Relaxed structures from a DFT study of interstitial H in BAs (F-43m)

They can include metastable forms, forms that only their symmetry keeps from distorting, and reference structures, such as a clean host or a free molecule. Many lattices were held, and may come from another functional. Learned potentials proposed many of the starting structures, and made any amorphous part.

A supercell with the defect (108 As, 108 B and 1 H atoms, charge -1), relaxed in r2SCAN:
217
Lattice="0 14.3535 0 -14.3535 0 0 0 0 14.3535" pbc="T T T"
B -11.914 2.439 0.027
B -7.174 2.393 -0.001
B -2.403 2.391 0.002
B -9.551 4.803 0.001
B -11.961 7.179 -0.001
B -7.174 7.179 0.001
B -2.392 7.178 0
B -4.793 9.56 0.008
B -0.002 9.572 0.002
B -11.963 11.95 0.002
B -7.176 11.961 0
B -2.401 11.952 0.039
B -4.782 14.352 0.002
As -13.106 1.247 1.23
As -8.371 1.196 1.196
As -3.582 1.18 1.205
As -10.733 3.62 1.202
As -5.979 3.586 1.197
As -1.195 3.584 1.195
As -13.158 5.983 1.196
As -8.364 5.989 1.196
As -3.588 5.98 1.196
As -10.767 8.375 1.197
As -5.985 8.369 1.197
As -1.197 8.373 1.197
As -13.173 10.771 1.205
As -8.373 10.765 1.196
As -3.599 10.754 1.197
As -10.769 13.159 1.194
As -5.98 13.156 1.197
As -1.192 13.161 1.192
B -7.176 0 2.392
B -9.563 2.396 2.394
B -4.782 2.386 2.39
B -0.002 2.391 2.403
B -11.957 4.791 2.394
B -7.175 4.785 2.392
B -2.39 4.782 2.39
B -9.569 7.178 2.392
B -4.785 7.176 2.393
B 0 7.178 2.392
B -11.968 9.571 2.39
B -7.178 9.569 2.393
B -2.396 9.567 2.396
B -9.572 11.963 2.39
B -4.786 11.958 2.396
B -0.04 11.953 2.401
B -2.401 14.314 2.401
B -11.963 14.352 2.403
As -10.762 1.195 3.591
As -5.98 1.193 3.591
As -1.205 1.18 3.582
As -13.158 3.591 3.591
As -8.371 3.588 3.591
As -3.588 3.584 3.587
As -10.766 5.983 3.591
As -5.98 5.979 3.589
As -1.196 5.98 3.588
As -13.16 8.373 3.591
As -8.374 8.373 3.589
As -3.589 8.372 3.589
As -10.769 10.766 3.587
As -5.982 10.764 3.589
As -1.197 10.754 3.599
As -13.173 13.148 3.582
As -8.373 13.157 3.588
As -3.599 13.156 3.599
B -9.566 0.002 4.786
B -11.96 2.393 4.784
B -7.175 2.392 4.785
B -2.39 2.386 4.782
B -14.352 4.787 4.786
B -9.568 4.785 4.784
B -4.784 4.783 4.784
B -11.961 7.178 4.785
B -7.177 7.177 4.784
B -2.393 7.176 4.785
B -9.571 9.57 4.784
B -4.785 9.568 4.785
B -0.008 9.56 4.793
B -11.968 11.963 4.782
B -7.178 11.96 4.785
B -2.396 11.958 4.786
B -4.793 14.346 4.793
B -0.002 14.352 4.782
As -13.16 1.194 5.978
As -8.371 1.195 5.981
As -3.591 1.193 5.98
As -10.765 3.589 5.979
As -5.981 3.587 5.981
As -1.197 3.586 5.979
As -13.158 5.982 5.981
As -8.373 5.981 5.981
As -3.589 5.979 5.98
As -10.766 8.373 5.981
As -5.982 8.372 5.981
As -1.197 8.369 5.985
As -13.16 10.762 5.98
As -8.374 10.765 5.98
As -3.589 10.764 5.982
As -10.767 13.157 5.979
As -5.985 13.156 5.985
As -1.197 13.156 5.98
B -11.961 0.001 7.174
B -7.174 -0.001 7.174
B -2.393 0 7.176
B -9.568 2.393 7.175
B -4.785 2.392 7.175
B 0.001 2.393 7.174
B -11.961 4.786 7.175
B -7.176 4.785 7.176
B -2.392 4.785 7.175
B -9.569 7.177 7.176
B -4.784 7.177 7.177
B -0.001 7.179 7.174
B -11.961 9.569 7.175
B -7.177 9.569 7.177
B -2.393 9.569 7.178
B -9.569 11.961 7.175
B -4.785 11.96 7.178
B 0 11.961 7.176
As -10.763 1.196 8.369
As -5.981 1.195 8.371
As -1.196 1.196 8.371
As -13.158 3.591 8.369
As -8.373 3.588 8.373
As -3.591 3.588 8.37
As -10.765 5.981 8.373
As -5.981 5.981 8.372
As -1.196 5.989 8.364
As -13.158 8.372 8.371
As -8.372 8.372 8.372
As -3.589 8.373 8.374
As -10.766 10.762 8.37
As -5.98 10.765 8.374
As -1.196 10.765 8.373
As -13.158 13.157 8.371
As -8.364 13.157 8.364
As -3.588 13.157 8.373
B -9.551 -0.001 9.551
B -4.786 0.002 9.566
B 0.001 0.001 9.564
B -11.962 2.391 9.563
B -7.175 2.393 9.568
B -2.394 2.396 9.563
B -9.569 4.784 9.569
B -4.784 4.785 9.568
B -0.001 4.803 9.551
B -11.961 7.179 9.568
B -7.176 7.177 9.569
B -2.392 7.178 9.569
B -14.352 9.568 9.566
B -9.568 9.57 9.568
B -4.784 9.57 9.571
B -11.957 11.959 9.563
B -7.175 11.961 9.569
B -2.39 11.963 9.571
As -1.202 3.62 10.733
As -10.733 13.152 10.733
As -13.158 1.196 10.756
As -8.369 1.196 10.762
As -3.591 1.195 10.762
As -10.767 3.587 10.767
As -5.979 3.589 10.765
As -13.158 5.984 10.762
As -8.373 5.981 10.765
As -3.591 5.983 10.766
As -10.765 8.374 10.765
As -5.981 8.373 10.766
As -1.197 8.375 10.767
As -13.158 10.762 10.762
As -8.371 10.762 10.766
As -3.588 10.766 10.769
As -5.979 13.157 10.767
As -1.195 13.159 10.769
B -0.027 2.439 11.914
B -11.914 14.326 11.914
B -7.174 0.001 11.961
B -9.563 2.391 11.962
B -4.784 2.393 11.96
B -11.962 4.79 11.962
B -7.175 4.786 11.96
B -2.394 4.791 11.957
B -9.568 7.179 11.96
B -4.785 7.178 11.961
B 0.001 7.179 11.961
B -11.961 9.569 11.96
B -7.175 9.569 11.961
B -2.39 9.571 11.967
B -9.563 11.959 11.957
B -4.782 11.963 11.968
B -0.002 11.95 11.963
B -2.403 14.352 11.963
As -1.231 1.247 13.106
As -13.106 13.123 13.106
As -10.756 1.196 13.157
As -5.978 1.194 13.159
As -13.157 3.597 13.157
As -8.369 3.591 13.158
As -3.591 3.591 13.158
As -10.763 5.984 13.158
As -5.981 5.982 13.158
As -1.196 5.983 13.158
As -13.16 8.375 13.159
As -8.371 8.372 13.158
As -3.591 8.373 13.16
As -10.762 10.762 13.158
As -5.98 10.762 13.16
As -1.206 10.771 13.173
As -3.582 13.148 13.173
As -8.371 13.157 13.158
H -13.259 1.095 13.258
B -13.953 0.401 13.952
B -9.564 0.001 14.352
B -14.352 4.789 14.352
B -4.786 4.787 14.352
B -9.566 9.568 14.352
